Relaxed crystal structures

CrZr31N32 (Pm-3m), relaxed in r2SCAN:
{"group": "Pm-3m", "cell": {"a": 9.152}, "sites": [["Cr", "1a", 0, 0, 0], ["Zr", "1b", 0.5, 0.5, 0.5], ["Zr", "3c", 0, 0.5, 0.5], ["Zr", "3d", 0.5, 0, 0], ["Zr", "12i", 0, 0.249, 0.249], ["Zr", "12j", 0.5, 0.2491, 0.2491], ["N", "6e", 0.2403, 0, 0], ["N", "6f", 0.2496, 0.5, 0.5], ["N", "8g", 0.2502, 0.2502, 0.2502], ["N", "12h", 0.2489, 0.5, 0]]}

Zr31GeN32 (Pm-3m), relaxed in r2SCAN:
{"group": "Pm-3m", "cell": {"a": 9.175}, "sites": [["Zr", "1a", 0, 0, 0], ["Zr", "3c", 0, 0.5, 0.5], ["Zr", "3d", 0.5, 0, 0], ["Zr", "12i", 0, 0.2507, 0.2507], ["Zr", "12j", 0.5, 0.2495, 0.2495], ["Ge", "1b", 0.5, 0.5, 0.5], ["N", "6e", 0.2502, 0, 0], ["N", "6f", 0.2505, 0.5, 0.5], ["N", "8g", 0.2498, 0.2498, 0.2498], ["N", "12h", 0.251, 0.5, 0]]}

GaZr31N32 (Pm-3m), relaxed in r2SCAN:
{"group": "Pm-3m", "cell": {"a": 9.157}, "sites": [["Ga", "1a", 0, 0, 0], ["Zr", "1b", 0.5, 0.5, 0.5], ["Zr", "3c", 0, 0.5, 0.5], ["Zr", "3d", 0.5, 0, 0], ["Zr", "12i", 0, 0.2502, 0.2502], ["Zr", "12j", 0.5, 0.2491, 0.2491], ["N", "6e", 0.24, 0, 0], ["N", "6f", 0.2498, 0.5, 0.5], ["N", "8g", 0.2503, 0.2503, 0.2503], ["N", "12h", 0.249, 0.5, 0]]}

CoZr31N32 (Pm-3m), relaxed in r2SCAN:
{"group": "Pm-3m", "cell": {"a": 9.157}, "sites": [["Co", "1a", 0, 0, 0], ["Zr", "1b", 0.5, 0.5, 0.5], ["Zr", "3c", 0, 0.5, 0.5], ["Zr", "3d", 0.5, 0, 0], ["Zr", "12i", 0, 0.2476, 0.2476], ["Zr", "12j", 0.5, 0.2492, 0.2492], ["N", "6e", 0.2514, 0, 0], ["N", "6f", 0.2492, 0.5, 0.5], ["N", "8g", 0.2499, 0.2499, 0.2499], ["N", "12h", 0.2483, 0.5, 0]]}

Zr31TiN32 (Pm-3m), relaxed in PBEsol:
{"group": "Pm-3m", "cell": {"a": 9.086}, "sites": [["Zr", "1a", 0, 0, 0], ["Zr", "3c", 0, 0.5, 0.5], ["Zr", "3d", 0.5, 0, 0], ["Zr", "12i", 0, 0.2503, 0.2503], ["Zr", "12j", 0.5, 0.2514, 0.2514], ["Ti", "1b", 0.5, 0.5, 0.5], ["N", "6e", 0.2501, 0, 0], ["N", "6f", 0.2553, 0.5, 0.5], ["N", "8g", 0.2503, 0.2503, 0.2503], ["N", "12h", 0.2502, 0.5, 0]]}

CrZr31N32 (Pm-3m), relaxed in PBEsol:
{"group": "Pm-3m", "cell": {"a": 9.081}, "sites": [["Cr", "1a", 0, 0, 0], ["Zr", "1b", 0.5, 0.5, 0.5], ["Zr", "3c", 0, 0.5, 0.5], ["Zr", "3d", 0.5, 0, 0], ["Zr", "12i", 0, 0.2486, 0.2486], ["Zr", "12j", 0.5, 0.2493, 0.2493], ["N", "6e", 0.2417, 0, 0], ["N", "6f", 0.2496, 0.5, 0.5], ["N", "8g", 0.25, 0.25, 0.25], ["N", "12h", 0.249, 0.5, 0]]}

Zr31TcN32 (Pm-3m), relaxed in PBEsol:
{"group": "Pm-3m", "cell": {"a": 9.086}, "sites": [["Zr", "1a", 0, 0, 0], ["Zr", "3c", 0, 0.5, 0.5], ["Zr", "3d", 0.5, 0, 0], ["Zr", "12i", 0, 0.2503, 0.2503], ["Zr", "12j", 0.5, 0.2513, 0.2513], ["Tc", "1b", 0.5, 0.5, 0.5], ["N", "6e", 0.2511, 0, 0], ["N", "6f", 0.2508, 0.5, 0.5], ["N", "8g", 0.25, 0.25, 0.25], ["N", "12h", 0.2518, 0.5, 0]]}

Zr31SiN32 (Pm-3m), relaxed in r2SCAN:
{"group": "Pm-3m", "cell": {"a": 9.149}, "sites": [["Zr", "1a", 0, 0, 0], ["Zr", "3c", 0, 0.5, 0.5], ["Zr", "3d", 0.5, 0, 0], ["Zr", "12i", 0, 0.2514, 0.2514], ["Zr", "12j", 0.5, 0.2505, 0.2505], ["Si", "1b", 0.5, 0.5, 0.5], ["N", "6e", 0.2504, 0, 0], ["N", "6f", 0.2747, 0.5, 0.5], ["N", "8g", 0.2499, 0.2499, 0.2499], ["N", "12h", 0.25, 0.5, 0]]}

Zr31MoN32 (Pm-3m), relaxed in r2SCAN:
{"group": "Pm-3m", "cell": {"a": 9.156}, "sites": [["Zr", "1a", 0, 0, 0], ["Zr", "3c", 0, 0.5, 0.5], ["Zr", "3d", 0.5, 0, 0], ["Zr", "12i", 0, 0.2501, 0.2501], ["Zr", "12j", 0.5, 0.2519, 0.2519], ["Mo", "1b", 0.5, 0.5, 0.5], ["N", "6e", 0.251, 0, 0], ["N", "6f", 0.2479, 0.5, 0.5], ["N", "8g", 0.2504, 0.2504, 0.2504], ["N", "12h", 0.2509, 0.5, 0]]}

AlZr31N32 (Pm-3m), relaxed in r2SCAN:
{"group": "Pm-3m", "cell": {"a": 9.148}, "sites": [["Al", "1a", 0, 0, 0], ["Zr", "1b", 0.5, 0.5, 0.5], ["Zr", "3c", 0, 0.5, 0.5], ["Zr", "3d", 0.5, 0, 0], ["Zr", "12i", 0, 0.2493, 0.2493], ["Zr", "12j", 0.5, 0.2491, 0.2491], ["N", "6e", 0.2344, 0, 0], ["N", "6f", 0.2497, 0.5, 0.5], ["N", "8g", 0.2503, 0.2503, 0.2503], ["N", "12h", 0.2492, 0.5, 0]]}

FeZr31N32 (Pm-3m), relaxed in r2SCAN:
{"group": "Pm-3m", "cell": {"a": 9.158}, "sites": [["Fe", "1a", 0, 0, 0], ["Zr", "1b", 0.5, 0.5, 0.5], ["Zr", "3c", 0, 0.5, 0.5], ["Zr", "3d", 0.5, 0, 0], ["Zr", "12i", 0, 0.2476, 0.2476], ["Zr", "12j", 0.5, 0.2494, 0.2494], ["N", "6e", 0.2506, 0, 0], ["N", "6f", 0.2493, 0.5, 0.5], ["N", "8g", 0.2499, 0.2499, 0.2499], ["N", "12h", 0.2486, 0.5, 0]]}

Zr31VN32 (Pm-3m), relaxed in r2SCAN:
{"group": "Pm-3m", "cell": {"a": 9.154}, "sites": [["Zr", "1a", 0, 0, 0], ["Zr", "3c", 0, 0.5, 0.5], ["Zr", "3d", 0.5, 0, 0], ["Zr", "12i", 0, 0.2505, 0.2505], ["Zr", "12j", 0.5, 0.2513, 0.2513], ["V", "1b", 0.5, 0.5, 0.5], ["N", "6e", 0.2506, 0, 0], ["N", "6f", 0.2538, 0.5, 0.5], ["N", "8g", 0.2501, 0.2501, 0.2501], ["N", "12h", 0.2511, 0.5, 0]]}

CrZr31N32 (Pm-3m), no spin, relaxed in r2SCAN:
{"group": "Pm-3m", "cell": {"a": 9.148}, "sites": [["Cr", "1a", 0, 0, 0], ["Zr", "1b", 0.5, 0.5, 0.5], ["Zr", "3c", 0, 0.5, 0.5], ["Zr", "3d", 0.5, 0, 0], ["Zr", "12i", 0, 0.2474, 0.2474], ["Zr", "12j", 0.5, 0.2496, 0.2496], ["N", "6e", 0.2478, 0, 0], ["N", "6f", 0.2491, 0.5, 0.5], ["N", "8g", 0.2496, 0.2496, 0.2496], ["N", "12h", 0.2488, 0.5, 0]]}
